Relaxed structures from a DFT study of an adlayer of NH on Al-terminated θ-CuAl2(001)

They can include metastable forms and reference structures, such as a clean host or a free molecule. Learned potentials proposed many of the starting structures, and made any amorphous part.

A slab (Al64Cu24HN), relaxed in rev-vdW-DF2 with the first 48 atoms held:
90
Lattice="12.0884 0 0 0 12.0884 0 0 0 22.5" pbc="T T F"
Al 3.979 0.957 6
Al 10.023 0.957 6
Al 0.957 2.065 6
Al 7.001 2.065 6
Al 5.088 3.979 6
Al 11.132 3.979 6
Al 2.065 5.088 6
Al 8.11 5.088 6
Al 3.979 7.001 6
Al 10.023 7.001 6
Al 0.957 8.11 6
Al 7.001 8.11 6
Al 5.088 10.023 6
Al 11.132 10.023 6
Al 2.065 11.132 6
Al 8.11 11.132 6
Cu 0 0 7.218
Cu 6.044 0 7.218
Cu 3.022 3.022 7.218
Cu 9.066 3.022 7.218
Cu 0 6.044 7.218
Cu 6.044 6.044 7.218
Cu 3.022 9.066 7.218
Cu 9.066 9.066 7.218
Al 2.065 0.957 8.435
Al 8.11 0.957 8.435
Al 5.088 2.065 8.435
Al 11.132 2.065 8.435
Al 0.957 3.979 8.435
Al 7.001 3.979 8.435
Al 3.979 5.088 8.435
Al 10.023 5.088 8.435
Al 2.065 7.001 8.435
Al 8.11 7.001 8.435
Al 5.088 8.11 8.435
Al 11.132 8.11 8.435
Al 0.957 10.023 8.435
Al 7.001 10.023 8.435
Al 3.979 11.132 8.435
Al 10.023 11.132 8.435
Cu 0 0 9.653
Cu 6.044 0 9.653
Cu 3.022 3.022 9.653
Cu 9.066 3.022 9.653
Cu 0 6.044 9.653
Cu 6.044 6.044 9.653
Cu 3.022 9.066 9.653
Cu 9.066 9.066 9.653
Al 3.949 0.926 10.842
Al 9.998 0.936 10.807
Al 0.934 2.098 10.771
Al 6.991 2.071 10.826
Al 5.095 3.968 10.826
Al 11.134 3.994 10.828
Al 2.064 5.088 10.83
Al 8.13 5.108 10.804
Al 3.958 6.974 10.807
Al 0.955 8.129 10.787
Al 7.016 8.112 10.826
Al 5.121 10 10.77
Al 11.152 10.02 10.786
Al 2.061 11.126 10.837
Al 8.111 11.13 10.829
Al 10.037 7.014 10.874
Cu 12.076 0.004 12.078
Cu 9.074 3.016 12.116
Cu 6.037 6.052 12.116
Cu 3.028 9.05 12.078
Cu 6.022 0.002 12.158
Cu 3.028 2.995 12.159
Cu 12.081 6.101 12.16
Cu 9.124 9.058 12.158
Al 8.158 0.913 13.104
Al 1.962 1.026 13.119
Al 11.162 2.088 13.088
Al 5.186 2.162 13.089
Al 0.915 3.969 13.113
Al 7.029 4.007 13.13
Al 3.938 5.131 13.106
Al 9.983 5.113 13.115
Al 2.095 7.002 13.118
Al 8.128 6.967 13.117
Al 5.11 8.142 13.091
Al 11.436 8.413 13.077
Al 6.994 9.979 13.115
Al 4.052 11.024 13.119
Al 10.028 11.156 13.118
Al 1.256 10.318 13.377
N 2.562 11.626 14.192
H 2.691 11.756 15.203

A slab (Al64Cu24HN), relaxed in rev-vdW-DF2 with the first 48 atoms held:
90
Lattice="12.0884 0 0 0 12.0884 0 0 0 22.5" pbc="T T F"
Al 3.979 0.957 6
Al 10.023 0.957 6
Al 0.957 2.065 6
Al 7.001 2.065 6
Al 5.088 3.979 6
Al 11.132 3.979 6
Al 2.065 5.088 6
Al 8.11 5.088 6
Al 3.979 7.001 6
Al 10.023 7.001 6
Al 0.957 8.11 6
Al 7.001 8.11 6
Al 5.088 10.023 6
Al 11.132 10.023 6
Al 2.065 11.132 6
Al 8.11 11.132 6
Cu 0 0 7.218
Cu 6.044 0 7.218
Cu 3.022 3.022 7.218
Cu 9.066 3.022 7.218
Cu 0 6.044 7.218
Cu 6.044 6.044 7.218
Cu 3.022 9.066 7.218
Cu 9.066 9.066 7.218
Al 2.065 0.957 8.435
Al 8.11 0.957 8.435
Al 5.088 2.065 8.435
Al 11.132 2.065 8.435
Al 0.957 3.979 8.435
Al 7.001 3.979 8.435
Al 3.979 5.088 8.435
Al 10.023 5.088 8.435
Al 2.065 7.001 8.435
Al 8.11 7.001 8.435
Al 5.088 8.11 8.435
Al 11.132 8.11 8.435
Al 0.957 10.023 8.435
Al 7.001 10.023 8.435
Al 3.979 11.132 8.435
Al 10.023 11.132 8.435
Cu 0 0 9.653
Cu 6.044 0 9.653
Cu 3.022 3.022 9.653
Cu 9.066 3.022 9.653
Cu 0 6.044 9.653
Cu 6.044 6.044 9.653
Cu 3.022 9.066 9.653
Cu 9.066 9.066 9.653
Al 10.034 0.925 10.813
Al 3.992 0.966 10.844
Al 0.962 2.081 10.79
Al 5.109 3.968 10.791
Al 2.062 5.079 10.825
Al 8.111 5.105 10.802
Al 3.963 6.972 10.817
Al 10.007 7.004 10.793
Al 0.948 8.074 10.842
Al 6.993 8.126 10.787
Al 5.088 10.015 10.823
Al 11.165 9.979 10.781
Al 2.109 11.13 10.824
Al 8.131 11.147 10.77
Al 7.007 2.082 10.851
Al 11.127 3.982 10.864
Cu 6.033 0.001 12.131
Cu 9.118 2.925 12.128
Cu 3.057 3.028 12.132
Cu 6.09 6.043 12.126
Cu 3.017 9.035 12.141
Cu 9.069 9.115 12.06
Cu 0.069 12.009 12.089
Cu 12.042 6.003 12.177
Al 8.227 0.72 13.045
Al 2.096 0.952 13.123
Al 11.276 1.953 13.092
Al 5.212 2.178 13.095
Al 0.929 3.909 13.108
Al 4.014 5.086 13.128
Al 2.119 6.9 13.107
Al 5.13 8.139 13.097
Al 0.861 9.858 13.069
Al 6.982 10.017 13.088
Al 3.927 11.162 13.116
Al 9.86 5.382 13.184
Al 7.982 7.274 13.227
Al 10.999 8.058 13.201
Al 10.153 11.038 13.16
Al 6.995 4.075 13.299
N 8.778 4.024 13.903
H 9.057 3.448 14.705

A slab (Al64Cu24H4N4), relaxed in rev-vdW-DF2 with the first 48 atoms held:
96
Lattice="12.0884 0 0 0 12.0884 0 0 0 22.5" pbc="T T F"
Al 3.979 0.957 6
Al 10.023 0.957 6
Al 0.957 2.065 6
Al 7.001 2.065 6
Al 5.088 3.979 6
Al 11.132 3.979 6
Al 2.065 5.088 6
Al 8.11 5.088 6
Al 3.979 7.001 6
Al 10.023 7.001 6
Al 0.957 8.11 6
Al 7.001 8.11 6
Al 5.088 10.023 6
Al 11.132 10.023 6
Al 2.065 11.132 6
Al 8.11 11.132 6
Cu 0 0 7.218
Cu 6.044 0 7.218
Cu 3.022 3.022 7.218
Cu 9.066 3.022 7.218
Cu 0 6.044 7.218
Cu 6.044 6.044 7.218
Cu 3.022 9.066 7.218
Cu 9.066 9.066 7.218
Al 2.065 0.957 8.435
Al 8.11 0.957 8.435
Al 5.088 2.065 8.435
Al 11.132 2.065 8.435
Al 0.957 3.979 8.435
Al 7.001 3.979 8.435
Al 3.979 5.088 8.435
Al 10.023 5.088 8.435
Al 2.065 7.001 8.435
Al 8.11 7.001 8.435
Al 5.088 8.11 8.435
Al 11.132 8.11 8.435
Al 0.957 10.023 8.435
Al 7.001 10.023 8.435
Al 3.979 11.132 8.435
Al 10.023 11.132 8.435
Cu 0 0 9.653
Cu 6.044 0 9.653
Cu 3.022 3.022 9.653
Cu 9.066 3.022 9.653
Cu 0 6.044 9.653
Cu 6.044 6.044 9.653
Cu 3.022 9.066 9.653
Cu 9.066 9.066 9.653
Al 3.948 0.935 10.801
Al 9.967 0.932 10.797
Al 7.044 2.035 10.839
Al 0.968 2.062 10.834
Al 5.144 3.954 10.797
Al 11.163 3.957 10.801
Al 2.055 5.084 10.834
Al 8.067 5.057 10.839
Al 3.948 6.979 10.801
Al 9.967 6.976 10.796
Al 0.968 8.106 10.834
Al 7.044 8.079 10.839
Al 5.144 9.998 10.797
Al 11.163 10.002 10.801
Al 2.055 11.128 10.834
Al 8.067 11.102 10.839
Cu 6.022 0.015 12.111
Cu 12.046 0.015 12.146
Cu 3.065 3.037 12.146
Cu 9.089 3.038 12.111
Cu 6.022 6.059 12.111
Cu 12.046 6.059 12.146
Cu 3.065 9.081 12.146
Cu 9.088 9.081 12.111
Al 5.191 2.206 12.982
Al 9.92 5.228 12.982
Al 5.191 8.249 12.982
Al 9.92 11.272 12.982
Al 2.059 0.957 13.137
Al 11.185 2.159 13.083
Al 0.964 3.98 13.137
Al 3.925 5.181 13.083
Al 2.059 7.002 13.137
Al 11.184 8.203 13.083
Al 0.963 10.022 13.136
Al 3.926 11.226 13.083
Al 7.803 1.38 13.418
Al 7.308 4.401 13.418
Al 7.804 7.423 13.418
Al 7.308 10.446 13.418
N 6.614 2.768 14.216
N 8.497 5.789 14.217
N 6.614 8.811 14.217
N 8.497 11.835 14.216
H 6.326 2.777 15.204
H 8.786 5.798 15.205
H 6.326 8.822 15.205
H 8.786 11.844 15.204

A slab (Al64Cu24H4N4), relaxed in rev-vdW-DF2 with the first 48 atoms held:
96
Lattice="12.0884 0 0 0 12.0884 0 0 0 22.5" pbc="T T F"
Al 3.979 0.957 6
Al 10.023 0.957 6
Al 0.957 2.065 6
Al 7.001 2.065 6
Al 5.088 3.979 6
Al 11.132 3.979 6
Al 2.065 5.088 6
Al 8.11 5.088 6
Al 3.979 7.001 6
Al 10.023 7.001 6
Al 0.957 8.11 6
Al 7.001 8.11 6
Al 5.088 10.023 6
Al 11.132 10.023 6
Al 2.065 11.132 6
Al 8.11 11.132 6
Cu 0 0 7.218
Cu 6.044 0 7.218
Cu 3.022 3.022 7.218
Cu 9.066 3.022 7.218
Cu 0 6.044 7.218
Cu 6.044 6.044 7.218
Cu 3.022 9.066 7.218
Cu 9.066 9.066 7.218
Al 2.065 0.957 8.435
Al 8.11 0.957 8.435
Al 5.088 2.065 8.435
Al 11.132 2.065 8.435
Al 0.957 3.979 8.435
Al 7.001 3.979 8.435
Al 3.979 5.088 8.435
Al 10.023 5.088 8.435
Al 2.065 7.001 8.435
Al 8.11 7.001 8.435
Al 5.088 8.11 8.435
Al 11.132 8.11 8.435
Al 0.957 10.023 8.435
Al 7.001 10.023 8.435
Al 3.979 11.132 8.435
Al 10.023 11.132 8.435
Cu 0 0 9.653
Cu 6.044 0 9.653
Cu 3.022 3.022 9.653
Cu 9.066 3.022 9.653
Cu 0 6.044 9.653
Cu 6.044 6.044 9.653
Cu 3.022 9.066 9.653
Cu 9.066 9.066 9.653
Al 3.95 0.943 10.82
Al 9.995 0.93 10.761
Al 0.948 2.092 10.817
Al 7.031 2.069 10.815
Al 5.13 3.956 10.76
Al 11.145 3.996 10.806
Al 8.085 5.055 10.833
Al 3.944 6.958 10.834
Al 9.978 6.961 10.782
Al 0.925 8.142 10.76
Al 6.996 8.112 10.826
Al 5.102 10.018 10.821
Al 2.056 11.126 10.829
Al 8.094 11.139 10.805
Al 2.028 5.061 10.856
Al 11.103 10.058 10.901
Cu 9.15 3.021 12.037
Cu 6.04 0.059 12.104
Cu 12.029 6.068 12.064
Cu 3.051 9.029 12.129
Cu 12.044 0.018 12.185
Cu 3.008 3.022 12.179
Cu 6.079 5.989 12.195
Cu 9.068 9.101 12.193
Al 11.237 2.139 13.009
Al 5.223 2.261 12.977
Al 3.955 5.152 13.037
Al 8.281 6.92 13.006
Al 2.126 0.867 13.101
Al 5.208 8.181 13.073
Al 11.193 8.174 13.069
Al 0.981 10.02 13.138
Al 3.996 11.136 13.118
Al 9.712 11.452 13.088
Al 1.827 7.204 13.188
Al 6.981 10.098 13.152
Al 7.875 1.327 13.367
Al 7.514 4.264 13.418
Al 1.256 4.371 13.404
Al 10.429 4.758 13.395
N 6.675 2.725 14.205
N 11.785 3.577 14.225
N 8.848 5.483 14.226
N 2.483 5.702 14.204
H 6.425 2.72 15.202
H 11.814 3.314 15.218
H 2.691 5.807 15.204
H 8.861 5.751 15.218

A slab (Al64Cu24H4N4), relaxed in rev-vdW-DF2 with the first 48 atoms held:
96
Lattice="12.0884 0 0 0 12.0884 0 0 0 22.5" pbc="T T F"
Al 3.979 0.957 6
Al 10.023 0.957 6
Al 0.957 2.065 6
Al 7.001 2.065 6
Al 5.088 3.979 6
Al 11.132 3.979 6
Al 2.065 5.088 6
Al 8.11 5.088 6
Al 3.979 7.001 6
Al 10.023 7.001 6
Al 0.957 8.11 6
Al 7.001 8.11 6
Al 5.088 10.023 6
Al 11.132 10.023 6
Al 2.065 11.132 6
Al 8.11 11.132 6
Cu 0 0 7.218
Cu 6.044 0 7.218
Cu 3.022 3.022 7.218
Cu 9.066 3.022 7.218
Cu 0 6.044 7.218
Cu 6.044 6.044 7.218
Cu 3.022 9.066 7.218
Cu 9.066 9.066 7.218
Al 2.065 0.957 8.435
Al 8.11 0.957 8.435
Al 5.088 2.065 8.435
Al 11.132 2.065 8.435
Al 0.957 3.979 8.435
Al 7.001 3.979 8.435
Al 3.979 5.088 8.435
Al 10.023 5.088 8.435
Al 2.065 7.001 8.435
Al 8.11 7.001 8.435
Al 5.088 8.11 8.435
Al 11.132 8.11 8.435
Al 0.957 10.023 8.435
Al 7.001 10.023 8.435
Al 3.979 11.132 8.435
Al 10.023 11.132 8.435
Cu 0 0 9.653
Cu 6.044 0 9.653
Cu 3.022 3.022 9.653
Cu 9.066 3.022 9.653
Cu 0 6.044 9.653
Cu 6.044 6.044 9.653
Cu 3.022 9.066 9.653
Cu 9.066 9.066 9.653
Al 3.916 0.91 10.793
Al 9.972 0.916 10.78
Al 0.945 2.084 10.794
Al 7.023 2.062 10.823
Al 5.118 3.973 10.807
Al 11.15 3.98 10.768
Al 2.058 5.1 10.829
Al 0.975 8.127 10.8
Al 7.015 8.123 10.768
Al 5.119 10.028 10.759
Al 11.156 10.011 10.773
Al 8.07 11.113 10.838
Al 8.091 5.061 10.857
Al 3.986 6.983 10.851
Al 9.994 6.985 10.886
Al 2.045 11.095 10.85
Cu 5.986 0.085 12.081
Cu 9.099 2.98 12.079
Cu 3.131 9.051 12.088
Cu 12.059 12.074 12.139
Cu 3.033 3.016 12.187
Cu 6.046 6.042 12.165
Cu 12.059 6.14 12.157
Cu 9.113 9.08 12.175
Al 2.078 0.929 13.049
Al 5.184 2.247 12.98
Al 5.404 8.352 13.047
Al 9.903 11.288 12.99
Al 11.21 2.129 13.065
Al 0.937 4.033 13.143
Al 10.176 4.945 13.15
Al 3.876 5.2 13.094
Al 8.094 7.082 13.13
Al 11.431 8.467 13.076
Al 2.054 7.084 13.164
Al 4.224 10.955 13.227
Al 7.779 1.363 13.4
Al 7.398 4.319 13.413
Al 1.357 10.261 13.398
Al 7.234 10.44 13.392
N 6.617 2.748 14.223
N 8.694 5.576 14.219
N 2.675 11.575 14.198
N 8.466 11.84 14.199
H 6.34 2.771 15.213
H 8.834 5.734 15.224
H 2.739 11.765 15.206
H 8.719 11.834 15.196

A slab (Al64Cu24H4N4), relaxed in rev-vdW-DF2 with the first 48 atoms held:
96
Lattice="12.0884 0 0 0 12.0884 0 0 0 22.5" pbc="T T F"
Al 3.979 0.957 6
Al 10.023 0.957 6
Al 0.957 2.065 6
Al 7.001 2.065 6
Al 5.088 3.979 6
Al 11.132 3.979 6
Al 2.065 5.088 6
Al 8.11 5.088 6
Al 3.979 7.001 6
Al 10.023 7.001 6
Al 0.957 8.11 6
Al 7.001 8.11 6
Al 5.088 10.023 6
Al 11.132 10.023 6
Al 2.065 11.132 6
Al 8.11 11.132 6
Cu 0 0 7.218
Cu 6.044 0 7.218
Cu 3.022 3.022 7.218
Cu 9.066 3.022 7.218
Cu 0 6.044 7.218
Cu 6.044 6.044 7.218
Cu 3.022 9.066 7.218
Cu 9.066 9.066 7.218
Al 2.065 0.957 8.435
Al 8.11 0.957 8.435
Al 5.088 2.065 8.435
Al 11.132 2.065 8.435
Al 0.957 3.979 8.435
Al 7.001 3.979 8.435
Al 3.979 5.088 8.435
Al 10.023 5.088 8.435
Al 2.065 7.001 8.435
Al 8.11 7.001 8.435
Al 5.088 8.11 8.435
Al 11.132 8.11 8.435
Al 0.957 10.023 8.435
Al 7.001 10.023 8.435
Al 3.979 11.132 8.435
Al 10.023 11.132 8.435
Cu 0 0 9.653
Cu 6.044 0 9.653
Cu 3.022 3.022 9.653
Cu 9.066 3.022 9.653
Cu 0 6.044 9.653
Cu 6.044 6.044 9.653
Cu 3.022 9.066 9.653
Cu 9.066 9.066 9.653
Al 3.979 0.937 10.815
Al 10.039 0.949 10.834
Al 0.931 2.091 10.786
Al 6.966 2.075 10.799
Al 5.083 3.976 10.789
Al 11.119 3.979 10.806
Al 8.134 5.121 10.803
Al 3.974 6.983 10.823
Al 0.934 8.12 10.754
Al 6.97 8.137 10.801
Al 5.068 10.044 10.833
Al 11.135 10.028 10.777
Al 2.091 11.129 10.795
Al 8.143 11.148 10.821
Al 2.055 5.088 10.905
Al 10.052 7.028 10.898
Cu 3.009 9.028 12.012
Cu 0.067 0.002 12.061
Cu 9.041 2.998 12.08
Cu 6.038 6.098 12.117
Cu 2.952 3.012 12.215
Cu 0.01 6.022 12.2
Cu 9.101 9.1 12.233
Cu 6.011 12.047 12.196
Al 2.21 0.821 12.991
Al 8.135 0.885 13.029
Al 6.898 9.837 13.007
Al 5.143 2.138 13.108
Al 0.63 3.678 13.098
Al 6.991 3.996 13.097
Al 4.022 5.02 13.116
Al 8.183 6.913 13.088
Al 11.396 8.332 13.1
Al 9.994 5.027 13.153
Al 1.926 7.174 13.177
Al 1.292 10.26 13.348
Al 10.357 10.974 13.261
Al 10.853 1.752 13.367
Al 4.688 7.76 13.396
Al 4.251 10.659 13.407
N 9.604 0.394 14.197
N 3.41 6.502 14.219
N 5.448 9.314 14.23
N 2.691 11.456 14.201
H 9.416 0.334 15.205
H 3.287 6.337 15.225
H 5.707 9.296 15.225
H 2.691 11.694 15.201

A slab (Al64Cu24H8N8), relaxed in rev-vdW-DF2 with the first 48 atoms held:
104
Lattice="12.0884 0 0 0 12.0884 0 0 0 22.5" pbc="T T F"
Al 3.979 0.957 6
Al 10.023 0.957 6
Al 0.957 2.065 6
Al 7.001 2.065 6
Al 5.088 3.979 6
Al 11.132 3.979 6
Al 2.065 5.088 6
Al 8.11 5.088 6
Al 3.979 7.001 6
Al 10.023 7.001 6
Al 0.957 8.11 6
Al 7.001 8.11 6
Al 5.088 10.023 6
Al 11.132 10.023 6
Al 2.065 11.132 6
Al 8.11 11.132 6
Cu 0 0 7.218
Cu 6.044 0 7.218
Cu 3.022 3.022 7.218
Cu 9.066 3.022 7.218
Cu 0 6.044 7.218
Cu 6.044 6.044 7.218
Cu 3.022 9.066 7.218
Cu 9.066 9.066 7.218
Al 2.065 0.957 8.435
Al 8.11 0.957 8.435
Al 5.088 2.065 8.435
Al 11.132 2.065 8.435
Al 0.957 3.979 8.435
Al 7.001 3.979 8.435
Al 3.979 5.088 8.435
Al 10.023 5.088 8.435
Al 2.065 7.001 8.435
Al 8.11 7.001 8.435
Al 5.088 8.11 8.435
Al 11.132 8.11 8.435
Al 0.957 10.023 8.435
Al 7.001 10.023 8.435
Al 3.979 11.132 8.435
Al 10.023 11.132 8.435
Cu 0 0 9.653
Cu 6.044 0 9.653
Cu 3.022 3.022 9.653
Cu 9.066 3.022 9.653
Cu 0 6.044 9.653
Cu 6.044 6.044 9.653
Cu 3.022 9.066 9.653
Cu 9.066 9.066 9.653
Al 3.917 0.911 10.775
Al 9.977 0.895 10.774
Al 0.939 2.101 10.781
Al 7.032 2.061 10.816
Al 5.123 3.96 10.78
Al 11.128 4.01 10.816
Al 3.932 6.939 10.775
Al 9.962 6.955 10.775
Al 0.988 8.105 10.816
Al 6.983 8.145 10.781
Al 11.168 10.005 10.781
Al 5.084 10.054 10.815
Al 8.079 5.033 10.853
Al 2.011 5.056 10.853
Al 2.034 11.077 10.853
Al 8.055 11.1 10.853
Cu 5.984 0.087 12.071
Cu 9.154 2.961 12.071
Cu 12.028 6.132 12.071
Cu 3.11 9.005 12.071
Cu 2.993 3.061 12.218
Cu 6.083 6.015 12.218
Cu 9.037 9.105 12.218
Cu 0.039 12.059 12.218
Al 2.248 0.87 12.994
Al 11.338 2.163 12.961
Al 5.185 2.271 12.961
Al 3.893 5.27 12.994
Al 8.293 6.915 12.994
Al 5.293 8.207 12.961
Al 11.229 8.315 12.961
Al 9.937 11.314 12.994
Al 7.787 1.375 13.382
Al 7.514 4.271 13.415
Al 1.249 4.492 13.416
Al 10.442 4.765 13.382
Al 1.743 7.419 13.382
Al 1.47 10.315 13.415
Al 7.293 10.536 13.416
Al 4.397 10.809 13.382
N 6.63 2.751 14.211
N 11.818 3.607 14.211
N 8.863 5.478 14.22
N 2.456 5.841 14.221
N 0.585 8.796 14.211
N 5.774 9.651 14.211
N 2.819 11.522 14.22
N 8.5 11.885 14.221
H 6.347 2.772 15.199
H 11.838 3.325 15.199
H 8.879 5.75 15.211
H 2.729 5.857 15.211
H 0.303 8.816 15.199
H 5.794 9.369 15.199
H 2.835 11.794 15.211
H 8.773 11.901 15.211

A slab (Al64Cu24H8N8), relaxed in rev-vdW-DF2 with the first 48 atoms held:
104
Lattice="12.0884 0 0 0 12.0884 0 0 0 22.5" pbc="T T F"
Al 3.979 0.957 6
Al 10.023 0.957 6
Al 0.957 2.065 6
Al 7.001 2.065 6
Al 5.088 3.979 6
Al 11.132 3.979 6
Al 2.065 5.088 6
Al 8.11 5.088 6
Al 3.979 7.001 6
Al 10.023 7.001 6
Al 0.957 8.11 6
Al 7.001 8.11 6
Al 5.088 10.023 6
Al 11.132 10.023 6
Al 2.065 11.132 6
Al 8.11 11.132 6
Cu 0 0 7.218
Cu 6.044 0 7.218
Cu 3.022 3.022 7.218
Cu 9.066 3.022 7.218
Cu 0 6.044 7.218
Cu 6.044 6.044 7.218
Cu 3.022 9.066 7.218
Cu 9.066 9.066 7.218
Al 2.065 0.957 8.435
Al 8.11 0.957 8.435
Al 5.088 2.065 8.435
Al 11.132 2.065 8.435
Al 0.957 3.979 8.435
Al 7.001 3.979 8.435
Al 3.979 5.088 8.435
Al 10.023 5.088 8.435
Al 2.065 7.001 8.435
Al 8.11 7.001 8.435
Al 5.088 8.11 8.435
Al 11.132 8.11 8.435
Al 0.957 10.023 8.435
Al 7.001 10.023 8.435
Al 3.979 11.132 8.435
Al 10.023 11.132 8.435
Cu 0 0 9.653
Cu 6.044 0 9.653
Cu 3.022 3.022 9.653
Cu 9.066 3.022 9.653
Cu 0 6.044 9.653
Cu 6.044 6.044 9.653
Cu 3.022 9.066 9.653
Cu 9.066 9.066 9.653
Al 3.958 0.907 10.797
Al 10.053 0.97 10.824
Al 7.013 2.036 10.823
Al 0.908 2.086 10.797
Al 5.137 3.958 10.797
Al 11.12 4.008 10.823
Al 2.086 5.137 10.797
Al 8.08 5.075 10.823
Al 4.008 7.013 10.823
Al 10.002 6.952 10.797
Al 0.969 8.081 10.823
Al 6.951 8.132 10.796
Al 11.181 10.002 10.797
Al 5.074 10.053 10.824
Al 2.036 11.12 10.823
Al 8.131 11.182 10.796
Cu 9.066 3.023 11.995
Cu 3.022 9.067 11.995
Cu 0 0.001 12.175
Cu 6.044 0.001 12.175
Cu 0 6.045 12.175
Cu 6.044 6.045 12.175
Cu 3.022 3.023 12.258
Cu 9.067 9.067 12.258
Al 2.216 0.847 12.983
Al 5.197 2.217 12.983
Al 0.846 3.828 12.984
Al 3.828 5.198 12.984
Al 8.26 6.892 12.983
Al 11.242 8.26 12.984
Al 6.891 9.873 12.983
Al 9.872 11.243 12.984
Al 7.798 1.39 13.388
Al 10.699 1.756 13.388
Al 7.433 4.291 13.388
Al 10.334 4.657 13.387
Al 1.755 7.434 13.387
Al 4.656 7.8 13.388
Al 1.389 10.334 13.387
Al 4.29 10.7 13.388
N 9.331 0.586 14.217
N 6.629 2.758 14.218
N 11.503 3.288 14.218
N 8.801 5.46 14.217
N 3.288 6.63 14.218
N 0.585 8.802 14.218
N 5.46 9.333 14.217
N 2.757 11.504 14.218
H 9.317 0.312 15.208
H 6.355 2.772 15.208
H 11.777 3.274 15.208
H 8.816 5.734 15.207
H 3.272 6.357 15.208
H 0.312 8.816 15.208
H 5.733 9.318 15.208
H 2.771 11.778 15.208

A slab (Al64Cu24H8N8), relaxed in rev-vdW-DF2 with the first 48 atoms held:
104
Lattice="12.0884 0 0 0 12.0884 0 0 0 22.5" pbc="T T F"
Al 3.979 0.957 6
Al 10.023 0.957 6
Al 0.957 2.065 6
Al 7.001 2.065 6
Al 5.088 3.979 6
Al 11.132 3.979 6
Al 2.065 5.088 6
Al 8.11 5.088 6
Al 3.979 7.001 6
Al 10.023 7.001 6
Al 0.957 8.11 6
Al 7.001 8.11 6
Al 5.088 10.023 6
Al 11.132 10.023 6
Al 2.065 11.132 6
Al 8.11 11.132 6
Cu 0 0 7.218
Cu 6.044 0 7.218
Cu 3.022 3.022 7.218
Cu 9.066 3.022 7.218
Cu 0 6.044 7.218
Cu 6.044 6.044 7.218
Cu 3.022 9.066 7.218
Cu 9.066 9.066 7.218
Al 2.065 0.957 8.435
Al 8.11 0.957 8.435
Al 5.088 2.065 8.435
Al 11.132 2.065 8.435
Al 0.957 3.979 8.435
Al 7.001 3.979 8.435
Al 3.979 5.088 8.435
Al 10.023 5.088 8.435
Al 2.065 7.001 8.435
Al 8.11 7.001 8.435
Al 5.088 8.11 8.435
Al 11.132 8.11 8.435
Al 0.957 10.023 8.435
Al 7.001 10.023 8.435
Al 3.979 11.132 8.435
Al 10.023 11.132 8.435
Cu 0 0 9.653
Cu 6.044 0 9.653
Cu 3.022 3.022 9.653
Cu 9.066 3.022 9.653
Cu 0 6.044 9.653
Cu 6.044 6.044 9.653
Cu 3.022 9.066 9.653
Cu 9.066 9.066 9.653
Al 3.911 0.92 10.769
Al 9.955 0.92 10.769
Al 1.01 2.031 10.849
Al 7.054 2.031 10.849
Al 5.155 3.943 10.769
Al 11.2 3.942 10.769
Al 2.013 5.053 10.849
Al 8.057 5.053 10.849
Al 3.911 6.965 10.769
Al 9.955 6.965 10.769
Al 1.01 8.075 10.849
Al 7.054 8.075 10.849
Al 5.155 9.987 10.769
Al 11.199 9.987 10.769
Al 2.012 11.098 10.849
Al 8.057 11.098 10.849
Cu 5.995 0.043 12.13
Cu 12.039 0.043 12.13
Cu 3.071 3.065 12.13
Cu 9.115 3.065 12.13
Cu 5.995 6.087 12.13
Cu 12.039 6.087 12.13
Cu 3.071 9.109 12.13
Cu 9.116 9.109 12.13
Al 5.181 2.253 12.971
Al 11.225 2.253 12.97
Al 3.885 5.275 12.971
Al 9.929 5.276 12.97
Al 5.181 8.297 12.97
Al 11.226 8.297 12.97
Al 3.885 11.32 12.97
Al 9.929 11.32 12.97
Al 1.752 1.414 13.414
Al 7.796 1.414 13.414
Al 1.27 4.436 13.414
Al 7.314 4.436 13.414
Al 1.752 7.458 13.414
Al 7.796 7.458 13.414
Al 1.27 10.48 13.414
Al 7.314 10.48 13.414
N 0.567 2.808 14.212
N 6.61 2.808 14.212
N 2.456 5.83 14.212
N 8.5 5.83 14.212
N 0.567 8.851 14.212
N 6.61 8.852 14.212
N 2.456 11.874 14.212
N 8.5 11.874 14.212
H 0.273 2.82 15.198
H 6.317 2.82 15.198
H 2.749 5.841 15.198
H 8.793 5.841 15.198
H 0.274 8.863 15.198
H 6.317 8.864 15.198
H 2.749 11.885 15.198
H 8.793 11.886 15.198
